Relaxed structures from a DFT study of these cases:
- an O vacancy with added N near the interface of amorphous Al2O3 on amorphous InGa3Zn2O8
- an O vacancy near the interface of amorphous Al2O3 on amorphous InGa3Zn2O8

They can include metastable forms and reference structures, such as a clean host or a free molecule. Learned potentials proposed many of the starting structures, and made any amorphous part.

A periodic cell (Al52Ga30In10NO157Zn20, charge +2, net moment 1 μB), relaxed in HSE06:
270
Lattice="11 0 0 0 11 0 0 0 25.3497" pbc="T T T"
Ga 8.428 3.835 0.151
In 2.582 3.849 0.35
O 7.85 9.364 0.269
O 0.369 9.889 0.296
Zn 7.246 0.261 0.527
Zn 3.672 0.644 0.694
O 5.612 7.148 0.679
Ga 5.687 5.235 0.928
Ga 9.624 9.105 0.901
O 8.998 5.416 1.049
Ga 3.536 7.296 1.032
O 5.869 3.189 1.193
In 0.007 6.176 1.157
O 1.594 7.673 1.212
O 3.771 5.341 1.307
O 9.105 2.761 1.505
Zn 0.041 2.893 1.604
O 0.47 1.01 1.718
O 3.079 2.314 1.699
O 3.408 10.095 1.817
Zn 1.56 9.637 1.882
O 6.349 0.407 2.245
O 9.103 10.454 2.197
O 0.792 4.519 2.326
O 9.935 7.764 2.273
Zn 8.372 6.373 2.641
Ga 6.106 2.155 2.656
O 6.041 5.458 2.814
O 4.035 7.733 2.828
Ga 10.415 0.366 3.073
O 7.322 7.936 3.071
Zn 8.831 3.535 3.168
Zn 4.319 4.61 3.213
Ga 5.719 7.213 3.445
In 7.392 9.963 3.388
Ga 2.886 2 3.478
Ga 3.993 9.89 3.534
O 0.503 9.833 3.59
O 4.69 2.692 3.862
Ga 10.716 8.128 3.902
O 7.318 2.53 4.01
O 0.97 6.783 4.004
Ga 1.23 4.884 4.063
O 8.961 5.159 4.093
O 3.002 0.372 4.205
O 10.012 1.766 4.238
Zn 2.801 7.229 4.327
O 5.58 9.734 4.413
O 1.771 2.978 4.538
O 3.155 5.261 4.647
O 8.535 10.641 5.028
O 3.173 8.922 5.106
Zn 1.743 10.276 5.134
Ga 8.31 1.471 5.227
O 5.428 7.206 5.3
Ga 5.547 2.633 5.561
O 9.988 8.053 5.557
Zn 10.804 2.826 5.73
O 0.519 4.697 5.796
O 6.096 4.353 5.91
In 8.089 4.795 5.9
Zn 4.71 5.696 6.11
Ga 4.919 8.868 6.062
O 6.667 1.315 6.237
Zn 10.774 6.404 6.439
O 8.886 2.82 6.464
In 2.398 3.859 6.487
O 0.624 10.303 6.647
O 4.054 2.552 6.71
In 8.928 9.428 6.689
O 4.621 10.497 7.037
O 6.91 9.105 7.235
O 9.111 5.863 7.255
O 0.941 2.534 7.423
O 1.285 7.105 7.442
Ga 6.408 10.899 7.486
O 3.599 5.204 7.628
Zn 1.36 0.662 7.707
O 4.351 8.044 7.85
Ga 0.799 8.802 7.753
O 8.514 0.215 8.102
Ga 4.306 1.823 8.37
In 7.906 2.327 8.414
O 10.054 8.947 8.428
Ga 3.827 9.829 8.634
N 6.668 4.151 8.735
Zn 2.809 6.933 8.699
O 2.993 0.661 8.791
O 6.007 1.251 8.777
Ga 4.837 4.699 8.964
O 2.058 9.325 8.953
Zn 9.238 5.278 9.059
In 6.054 7.941 9.121
Ga 0.271 2.785 9.178
O 7.279 5.185 9.258
O 9.548 3.332 9.407
O 0.122 0.897 9.549
O 4.138 3.151 9.652
O 5.364 9.818 9.748
Ga 9.431 0.043 9.781
O 1.47 4.001 9.854
O 4.744 6.283 9.893
Ga 9.503 8.079 9.96
O 7.776 7.588 10.064
O 10.245 6.443 10.229
Zn 1.786 10.996 10.306
O 8.137 1.194 10.539
Zn 6.18 0.402 10.634
O 2.261 6.912 10.763
Ga 2.834 3.277 10.929
O 9.768 9.624 11.005
In 0.727 5.477 11.263
O 2.88 9.848 11.354
O 2.22 1.658 11.482
In 9.086 2.693 11.73
Zn 7.644 6.35 11.686
Ga 4.167 6.427 11.72
O 3.445 4.638 12.028
Ga 2.127 8.364 12.004
O 5.189 1.136 12.117
O 10.88 3.665 12.055
O 8.101 4.537 12.136
O 5.875 7.058 12.245
Zn 3.61 0.152 12.568
O 10.196 1.109 12.817
Ga 0.984 1.438 12.877
O 8.368 7.903 12.916
Ga 9.745 9.133 12.87
O 0.513 8.318 12.978
O 3.386 7.512 13.076
O 0.694 5.667 13.338
Ga 6.116 1.932 13.458
Ga 6.602 8.293 13.488
O 1.912 0.001 13.565
O 7.963 2.166 13.61
O 5.941 3.742 13.701
Zn 4.072 4.196 13.778
Al 7.779 4.156 13.838
O 6.471 10.091 13.768
Al 0.116 4.087 13.854
O 1.328 2.79 14.004
Al 0.685 7.093 14.31
O 9.683 10.062 14.446
Ga 9.381 0.985 14.594
O 9.49 4.057 14.582
O 7.463 5.66 14.794
Al 3.708 7.539 14.901
O 4.164 5.741 15.041
O 5.478 1.405 15.149
O 5.748 7.643 15.08
O 3.383 9.343 15.138
Al 2.014 10.486 15.221
O 2.051 6.861 15.342
O 10.291 7.315 15.314
Al 6.433 10.878 15.32
O 3.272 3.463 15.513
Al 5.849 5.825 15.639
Al 1.477 2.544 15.804
O 0.805 4.316 15.834
Al 8.735 6.535 15.751
O 8.03 0.419 15.9
O 10.528 1.941 15.851
Al 2.502 5.165 15.865
Al 9.948 9.025 15.938
O 2.301 0.995 16.059
O 8.277 8.267 16.113
O 0.669 9.671 16.069
Al 4.777 2.748 16.194
Al 9.83 3.599 16.373
O 5.825 4.167 16.498
O 5.752 9.83 16.535
Al 6.611 8.252 16.745
Al 4.092 9.389 16.779
O 9.025 5.215 16.928
O 8.138 2.903 16.957
O 4.08 7.666 17.008
O 6.732 6.414 17.172
Al 7.36 4.45 17.361
Al 8.028 1.242 17.478
O 2.624 5.32 17.606
O 4.364 1.984 17.686
O 2.918 10.232 17.652
O 1.601 2.604 17.768
Al 1.168 9.642 17.804
Al 2.74 1.064 17.925
O 10.391 3.507 18.192
Al 2.92 6.989 18.15
O 10.277 9.145 18.156
O 6.61 0.644 18.34
O 1.475 7.982 18.267
Al 1.272 4.36 18.366
O 9.44 0.853 18.478
Al 10.999 1.844 18.546
O 6.916 8.563 18.475
O 0.968 0.249 18.597
O 0.21 5.755 18.624
Al 7.337 6.868 18.931
Al 9.548 5.088 18.953
Al 10.831 7.465 18.985
O 7.589 4.809 19.08
O 9.079 6.888 19.089
Al 5.216 1.577 19.218
Al 6.472 10.092 19.397
Al 9.56 10.297 19.358
O 4.812 9.383 19.644
O 3.477 0.957 19.684
O 3.576 6.815 19.761
O 6.059 2.931 20.13
O 2.021 4.258 20.057
O 6.075 6.473 20.118
O 8.064 10.101 20.225
O 0.575 1.932 20.257
Al 1.086 0.184 20.484
Al 6.256 4.722 20.511
O 5.816 0.485 20.634
Al 5.01 7.862 20.628
O 2.19 9.76 20.601
O 9.882 4.717 20.677
O 0.265 7.519 20.708
Al 3.864 10.484 20.669
Al 3.061 5.516 20.81
O 10.534 10.374 20.796
Al 1.454 3.046 21.227
O 4.484 4.619 21.391
Al 6.687 1.837 21.455
Al 0.156 5.831 21.53
Al 1.83 8.158 21.527
O 6.337 8.643 21.622
O 8.366 2.333 21.942
O 1.914 6.271 21.905
O 3.696 8.208 21.884
Al 7.738 9.577 21.883
O 7.305 4.869 22.019
Al 8.978 4.178 22.114
O 1.126 0.423 22.29
O 2.812 2.455 22.26
O 0.573 4.014 22.36
O 4.029 10.935 22.481
Al 4.262 3.391 22.637
Al 10.752 10.18 22.596
O 9.223 9.053 22.72
O 5.735 2.435 22.838
O 9.926 6.01 22.81
O 7.252 0.088 22.869
Al 2.607 0.829 23.037
O 0.955 8.842 23.053
Al 8.59 1.373 23.445
Al 6.701 5.777 23.412
O 5.131 6.4 23.43
Al 9.376 7.47 23.536
Al 4.321 7.909 23.472
Al 5.51 10.788 23.462
O 10.08 0.473 23.894
O 9.399 3.69 23.885
Al 0.152 3.979 24.02
O 7.699 7.117 24.032
O 5.477 9.149 24.153
O 4.173 3.483 24.411
O 2.25 0.554 24.709
Al 5.827 2.607 24.734
O 3.021 7.97 24.671
O 7.62 1.95 24.827
O 6.753 4.574 24.79
Al 1.198 8.384 24.781
O 5.304 0.817 24.924
O 0.676 2.605 25.03
O 1.053 5.144 24.984
O 10.39 7.724 24.982
Al 6.669 8.179 25.037
Al 0.521 0.742 25.204

A periodic cell (Al52Ga30In10NO157Zn20, charge +1), relaxed in HSE06:
270
Lattice="11 0 0 0 11 0 0 0 25.3497" pbc="T T T"
Ga 8.398 3.877 0.181
O 7.865 9.362 0.246
O 0.336 9.902 0.286
In 2.571 3.892 0.406
Zn 7.276 0.252 0.508
Zn 3.643 0.653 0.675
O 5.629 7.193 0.705
Ga 9.62 9.096 0.916
Ga 5.582 5.239 0.952
Ga 3.501 7.336 1.011
O 3.727 5.455 1.138
O 8.99 5.455 1.055
O 5.844 3.174 1.208
In 0.009 6.179 1.166
O 1.562 7.699 1.174
O 9.067 2.814 1.545
Zn 0.005 2.891 1.635
O 0.44 1.006 1.729
O 3.056 2.296 1.677
O 3.372 10.089 1.764
Zn 1.526 9.646 1.882
O 6.313 0.338 2.18
O 9.09 10.467 2.186
O 0.815 4.509 2.316
O 9.94 7.758 2.296
Ga 6.078 2.075 2.623
Zn 8.353 6.386 2.659
O 6.04 5.506 2.789
O 3.999 7.79 2.819
Ga 10.405 0.351 3.096
O 7.321 7.956 3.106
Zn 8.745 3.562 3.224
Ga 5.686 7.271 3.386
In 7.387 9.982 3.387
Ga 2.878 2.003 3.456
Ga 3.944 9.861 3.486
O 0.482 9.811 3.597
O 4.709 2.53 3.898
Zn 4.821 4.557 3.89
O 1.071 6.78 3.946
Ga 10.769 8.069 3.924
O 7.324 2.382 3.957
Ga 1.342 4.879 4.039
O 2.946 0.348 4.145
O 8.839 5.183 4.152
O 10.045 1.755 4.263
Zn 2.904 7.18 4.442
O 5.549 9.762 4.367
O 1.797 2.972 4.546
O 3.188 5.217 4.726
O 8.567 10.629 5.016
O 3.155 8.949 5.12
Zn 1.714 10.285 5.133
Ga 8.348 1.462 5.228
O 5.315 7.21 5.249
Ga 5.542 2.464 5.607
O 6.017 4.273 5.583
O 10.037 7.99 5.584
Zn 10.844 2.885 5.709
O 0.591 4.727 5.775
In 8.002 4.934 6.01
Ga 4.918 8.93 6.009
O 6.755 1.308 6.362
O 8.889 2.878 6.404
Zn 4.981 5.787 6.45
In 2.469 3.935 6.504
Zn 10.819 6.354 6.555
In 8.976 9.418 6.665
O 0.618 10.335 6.671
O 4.075 2.551 6.761
O 4.707 10.535 7.028
O 6.958 9.049 7.162
O 0.945 2.56 7.431
O 9.262 5.682 7.395
O 1.359 7.129 7.44
Zn 1.423 0.696 7.715
O 6.6 5.82 7.701
Ga 6.468 10.823 7.717
O 3.679 5.178 7.775
O 4.321 8.071 7.827
Ga 0.835 8.813 7.752
O 8.478 0.171 8.152
In 7.856 2.449 8.234
Ga 4.368 1.916 8.449
O 10.072 8.86 8.41
N 6.818 4.62 8.623
Ga 3.877 9.847 8.591
Zn 2.83 6.88 8.738
O 3.076 0.712 8.818
O 6.091 1.404 8.851
In 6.146 7.822 8.861
O 2.081 9.437 8.916
Ga 0.19 2.799 9.149
Ga 4.999 4.777 9.14
Zn 8.716 5.277 9.194
O 9.428 3.248 9.451
O 5.599 9.887 9.512
O 0.115 0.9 9.57
Ga 9.426 0.033 9.807
O 4.249 3.219 9.762
O 1.437 3.966 9.86
Ga 9.486 7.992 9.925
O 4.733 6.385 10.006
O 7.763 7.372 9.977
Zn 1.832 0.022 10.291
O 10.023 6.301 10.327
Zn 6.267 0.393 10.67
O 8.152 1.046 10.703
O 2.049 6.94 10.669
Ga 2.832 3.314 10.927
O 9.757 9.541 10.971
In 0.639 5.453 11.219
O 2.932 9.824 11.323
O 2.264 1.673 11.494
In 9.084 2.633 11.721
Ga 4.325 6.404 11.829
Zn 7.764 6.352 11.765
Ga 2.132 8.325 11.921
O 3.467 4.665 12.049
O 5.219 1.077 12.139
O 10.869 3.616 12.065
O 8.081 4.482 12.127
O 5.992 6.974 12.393
Zn 3.616 0.132 12.56
O 10.224 1.07 12.838
Ga 9.796 9.145 12.847
Ga 1.003 1.448 12.866
O 8.428 7.898 12.938
O 3.415 7.512 13.026
O 0.554 8.337 12.981
O 0.65 5.662 13.309
Ga 6.134 1.888 13.474
O 1.929 0.001 13.554
O 7.978 2.143 13.644
Ga 6.679 8.28 13.56
O 5.941 3.699 13.713
Al 0.111 4.078 13.846
Al 7.777 4.122 13.841
Zn 4.07 4.153 13.786
O 6.513 10.073 13.81
O 1.337 2.793 14.007
Al 0.683 7.085 14.283
O 9.681 10.042 14.446
Ga 9.394 0.963 14.602
O 9.49 4.055 14.589
O 7.467 5.64 14.798
Al 3.715 7.531 14.878
O 4.176 5.733 15.023
O 5.758 7.636 15.115
O 3.395 9.329 15.131
O 5.492 1.384 15.173
Al 2.024 10.478 15.209
O 2.061 6.845 15.298
O 10.305 7.301 15.316
Al 6.451 10.863 15.357
O 3.28 3.455 15.519
Al 5.853 5.816 15.644
Al 8.752 6.513 15.744
Al 1.476 2.54 15.805
O 0.811 4.314 15.832
O 8.049 0.399 15.927
O 10.534 1.938 15.858
Al 2.505 5.16 15.857
Al 9.953 9.01 15.936
O 2.301 0.989 16.052
O 8.277 8.241 16.109
O 0.675 9.664 16.058
Al 4.785 2.736 16.199
Al 9.827 3.591 16.376
O 5.824 4.159 16.504
O 5.756 9.812 16.558
Al 6.618 8.233 16.766
Al 4.094 9.369 16.783
O 9.024 5.206 16.935
O 8.133 2.898 16.965
O 4.066 7.649 17.01
O 6.727 6.395 17.188
Al 7.356 4.447 17.372
Al 8.024 1.239 17.494
O 2.619 5.315 17.599
O 2.913 10.225 17.636
O 4.362 1.977 17.69
O 1.604 2.601 17.764
Al 1.168 9.638 17.793
Al 2.739 1.056 17.92
O 10.269 9.142 18.139
O 10.393 3.504 18.19
Al 2.909 6.98 18.153
O 6.605 0.635 18.348
O 1.468 7.978 18.257
Al 1.266 4.357 18.362
O 9.444 0.856 18.478
Al 0 1.841 18.538
O 6.918 8.545 18.494
O 0.966 0.245 18.585
O 0.204 5.754 18.608
Al 9.546 5.083 18.955
Al 7.333 6.848 18.95
Al 10.825 7.46 18.98
O 7.588 4.803 19.092
O 9.076 6.883 19.092
Al 5.21 1.567 19.225
Al 9.559 10.296 19.348
Al 6.46 10.071 19.421
O 4.784 9.376 19.615
O 3.464 0.948 19.678
O 3.559 6.804 19.763
O 6.051 2.919 20.138
O 1.998 4.263 20.063
O 6.055 6.457 20.12
O 0.57 1.93 20.246
O 8.067 10.127 20.218
Al 1.083 0.182 20.475
Al 6.237 4.709 20.532
O 5.794 0.472 20.635
Al 4.995 7.858 20.611
O 2.18 9.754 20.589
O 9.879 4.718 20.675
O 0.264 7.511 20.699
Al 3.854 10.475 20.667
Al 3.047 5.511 20.823
O 10.535 10.365 20.782
Al 1.429 3.046 21.233
O 4.467 4.61 21.401
Al 6.68 1.819 21.472
Al 0.145 5.831 21.538
Al 1.818 8.163 21.528
O 6.34 8.673 21.546
O 8.356 2.356 21.94
O 1.903 6.273 21.917
O 3.691 8.218 21.87
Al 7.731 9.6 21.875
O 7.285 4.877 22.034
Al 8.968 4.208 22.126
O 1.112 0.428 22.273
O 2.792 2.457 22.252
O 0.542 4.007 22.372
O 4.009 10.938 22.475
Al 10.735 10.194 22.59
Al 4.241 3.384 22.654
O 9.206 9.063 22.711
O 7.234 0.121 22.841
O 5.721 2.436 22.84
O 9.891 6.019 22.791
Al 2.586 0.833 23.034
O 0.931 8.85 23.038
Al 6.674 5.775 23.436
O 5.114 6.423 23.419
Al 8.59 1.418 23.451
Al 9.355 7.479 23.535
Al 4.309 7.933 23.469
Al 5.494 10.813 23.458
O 10.063 0.488 23.876
O 9.367 3.7 23.9
Al 0.13 3.958 24.04
O 7.681 7.122 24.019
O 5.498 9.16 24.111
O 4.142 3.462 24.419
O 3.007 8.043 24.649
O 2.214 0.55 24.695
O 7.606 1.952 24.836
Al 5.802 2.611 24.754
O 6.713 4.584 24.818
Al 1.178 8.408 24.774
O 5.279 0.824 24.913
O 0.631 2.595 25.049
O 1.017 5.141 24.979
O 10.373 7.73 24.974
Al 6.667 8.188 25.036
Al 0.498 0.75 25.217

A periodic cell (Al52Ga30In10NO157Zn20, net moment 1 μB), relaxed in HSE06:
270
Lattice="11 0 0 0 11 0 0 0 25.3497" pbc="T T T"
Ga 8.375 3.937 0.214
O 7.869 9.361 0.218
O 0.279 9.899 0.271
In 2.533 3.897 0.399
Zn 7.536 0.304 0.694
Zn 3.588 0.687 0.669
O 5.618 7.192 0.709
Ga 5.544 5.237 0.94
Ga 9.586 9.082 0.92
Ga 3.439 7.333 0.976
O 3.688 5.466 1.113
O 8.951 5.492 1.136
O 5.789 3.184 1.194
In 10.98 6.188 1.228
O 1.514 7.714 1.168
O 8.992 2.86 1.588
O 0.346 0.992 1.726
O 2.974 2.309 1.674
Zn 10.941 2.88 1.655
O 3.281 10.128 1.743
Zn 1.441 9.688 1.882
O 8.984 10.538 2.137
O 6.287 0.357 2.19
O 0.744 4.487 2.342
O 9.883 7.797 2.323
Ga 6.049 2.1 2.615
O 3.93 7.82 2.741
O 5.993 5.515 2.774
Zn 8.308 6.421 2.754
Ga 10.296 0.383 3.123
O 7.251 8.007 3.09
Zn 8.692 3.674 3.266
Ga 5.616 7.295 3.293
Ga 2.833 2.029 3.459
Ga 3.851 9.892 3.453
In 7.294 10.012 3.468
O 0.379 9.84 3.587
O 7.293 2.449 3.931
O 4.662 2.547 3.865
Zn 4.785 4.585 3.906
O 0.962 6.741 3.889
Ga 10.714 8.082 3.961
O 2.867 0.368 4.138
Ga 1.269 4.835 4.076
O 10.018 1.83 4.271
O 8.709 5.247 4.286
Zn 2.817 7.145 4.295
O 5.424 9.766 4.377
O 1.765 2.968 4.575
O 3.113 5.216 4.674
O 2.965 8.928 5.007
O 8.621 10.676 4.954
O 5.143 7.223 5.124
Zn 1.601 10.339 5.116
Ga 8.316 1.522 5.202
Ga 5.486 2.469 5.575
O 5.92 4.273 5.61
O 10.034 8.025 5.635
Zn 10.724 2.914 5.849
O 0.537 4.711 5.82
Ga 4.627 8.856 5.95
O 6.659 1.183 6.135
In 7.831 4.989 6.182
Zn 4.829 5.878 6.409
O 8.78 2.866 6.471
In 2.45 3.88 6.519
Zn 10.757 6.343 6.598
In 9.118 9.581 6.71
O 0.59 10.298 6.706
O 4.055 2.467 6.751
O 4.548 10.447 6.97
O 7.098 9.186 7.225
Ga 6.312 10.829 7.386
O 0.971 2.493 7.45
O 9.198 5.711 7.473
O 1.337 7.068 7.485
O 3.646 5.107 7.745
O 6.332 6.009 7.652
O 4.243 8.044 7.746
Zn 1.487 0.617 7.768
Ga 0.86 8.758 7.794
O 8.855 0.276 8.097
Ga 4.432 1.921 8.463
In 8.039 2.242 8.453
O 10.115 8.847 8.473
Ga 3.87 9.783 8.638
O 6.111 1.164 8.711
Zn 2.87 6.733 8.731
In 6.182 7.832 8.769
O 3.141 0.718 8.865
Ga 5.331 4.856 8.949
O 2.062 9.484 8.927
N 7.087 4.077 9.067
Ga 0.373 2.746 9.221
Zn 8.77 5.153 9.259
O 9.658 3.205 9.549
O 5.472 9.702 9.618
O 0.268 0.87 9.685
O 4.432 3.284 9.679
Ga 9.588 10.975 9.809
O 1.585 3.969 9.87
Ga 9.49 7.941 9.936
O 4.786 6.343 9.96
O 7.763 7.384 9.999
Zn 1.936 0.032 10.358
O 10.031 6.255 10.386
Zn 6.289 0.245 10.568
O 8.209 1.027 10.583
O 2.062 6.92 10.655
Ga 3.044 3.346 10.864
O 9.801 9.501 10.999
In 0.695 5.41 11.214
O 2.976 9.796 11.361
O 2.425 1.735 11.524
In 9.16 2.605 11.691
Zn 7.836 6.315 11.737
Ga 4.426 6.372 11.778
Ga 2.186 8.281 11.919
O 5.325 1.015 12.083
O 10.97 3.564 12.08
O 8.178 4.449 12.149
O 3.564 4.665 12.058
O 6.071 6.903 12.417
Zn 3.686 0.14 12.548
O 10.3 1.066 12.826
Ga 1.078 1.518 12.821
Ga 9.853 9.109 12.856
O 3.491 7.468 12.996
O 8.499 7.849 12.967
O 0.622 8.329 13.014
O 0.661 5.651 13.318
Ga 6.2 1.849 13.427
O 1.984 0.052 13.536
Ga 6.742 8.236 13.548
O 8.042 2.101 13.628
O 6.003 3.656 13.709
Al 0.144 4.063 13.84
Zn 4.133 4.138 13.787
Al 7.832 4.088 13.843
O 6.57 10.028 13.801
O 1.367 2.798 14.05
Al 0.72 7.068 14.297
O 9.721 10.027 14.446
Ga 9.453 0.946 14.586
O 9.539 4.026 14.607
O 7.512 5.605 14.808
Al 3.759 7.502 14.836
O 4.22 5.708 15.033
O 5.534 1.354 15.135
O 5.791 7.611 15.106
O 3.407 9.302 15.109
Al 2.045 10.473 15.17
O 2.112 6.814 15.29
O 10.349 7.286 15.345
Al 6.496 10.837 15.334
O 3.325 3.434 15.523
Al 5.895 5.792 15.639
Al 8.789 6.497 15.745
Al 1.508 2.518 15.827
O 8.087 0.377 15.92
O 10.57 1.911 15.884
O 0.855 4.296 15.905
Al 2.558 5.134 15.869
Al 9.981 9 15.945
O 0.71 9.658 16.047
O 2.332 0.962 16.058
O 8.301 8.222 16.104
Al 4.831 2.702 16.177
Al 9.868 3.571 16.387
O 5.862 4.13 16.498
O 5.778 9.8 16.538
Al 6.632 8.214 16.75
Al 4.113 9.354 16.752
O 9.054 5.188 16.943
O 8.169 2.879 16.967
O 4.109 7.642 17.022
O 6.752 6.376 17.184
Al 7.387 4.426 17.368
Al 8.056 1.217 17.482
O 2.658 5.305 17.614
O 2.954 10.201 17.644
O 4.399 1.949 17.671
O 1.637 2.574 17.777
Al 1.205 9.629 17.778
Al 2.773 1.033 17.917
O 10.281 9.127 18.117
O 10.42 3.483 18.201
Al 2.939 6.976 18.151
O 1.486 7.965 18.241
O 6.632 0.622 18.339
Al 1.276 4.345 18.335
O 9.463 0.831 18.482
Al 0.024 1.816 18.533
O 6.932 8.535 18.478
O 0.991 0.223 18.584
O 0.216 5.743 18.598
Al 7.343 6.836 18.94
Al 9.56 5.072 18.954
Al 10.842 7.448 18.961
O 7.603 4.789 19.09
O 9.088 6.874 19.087
Al 5.232 1.556 19.215
Al 9.559 10.266 19.343
Al 6.473 10.064 19.395
O 4.811 9.364 19.639
O 3.493 0.939 19.67
O 3.557 6.802 19.775
O 6.057 2.914 20.135
O 1.977 4.255 20.066
O 6.055 6.443 20.098
O 0.574 1.908 20.247
O 8.065 10.094 20.22
Al 1.085 0.162 20.474
Al 6.238 4.702 20.527
O 5.811 0.467 20.626
Al 5 7.841 20.624
O 2.194 9.749 20.591
O 9.876 4.709 20.678
O 0.277 7.506 20.68
Al 3.871 10.473 20.672
Al 3.035 5.5 20.818
O 10.538 10.339 20.772
Al 1.404 3.043 21.241
O 4.459 4.602 21.391
Al 6.668 1.82 21.48
Al 0.137 5.834 21.529
Al 1.82 8.156 21.528
O 6.344 8.611 21.584
O 1.893 6.259 21.92
O 3.686 8.208 21.874
Al 7.707 9.582 21.881
O 8.342 2.352 21.973
O 7.275 4.882 22.033
Al 8.961 4.22 22.142
O 1.101 0.41 22.27
O 2.776 2.451 22.251
O 0.511 3.992 22.39
O 4.006 10.936 22.477
Al 10.721 10.184 22.585
Al 4.225 3.385 22.655
O 9.192 9.063 22.71
O 7.202 0.106 22.842
O 5.713 2.449 22.843
O 9.876 6.039 22.766
Al 2.573 0.826 23.036
O 0.908 8.835 23.032
Al 6.657 5.776 23.438
O 5.09 6.409 23.426
Al 8.531 1.366 23.459
Al 9.334 7.481 23.538
Al 4.297 7.926 23.474
Al 5.47 10.816 23.51
O 10.033 0.482 23.866
O 9.329 3.774 23.935
O 7.662 7.119 24.023
Al 0.094 3.972 24.061
O 5.47 9.155 24.13
O 4.115 3.483 24.414
O 2.968 8.034 24.629
O 2.156 0.557 24.689
Al 5.77 2.589 24.765
O 6.701 4.593 24.825
Al 1.132 8.397 24.773
O 5.176 0.862 24.899
O 7.586 1.908 24.862
O 0.975 5.152 25.008
O 10.346 7.71 24.981
Al 6.656 8.196 25.048
O 0.57 2.599 25.062
Al 0.446 0.755 25.213
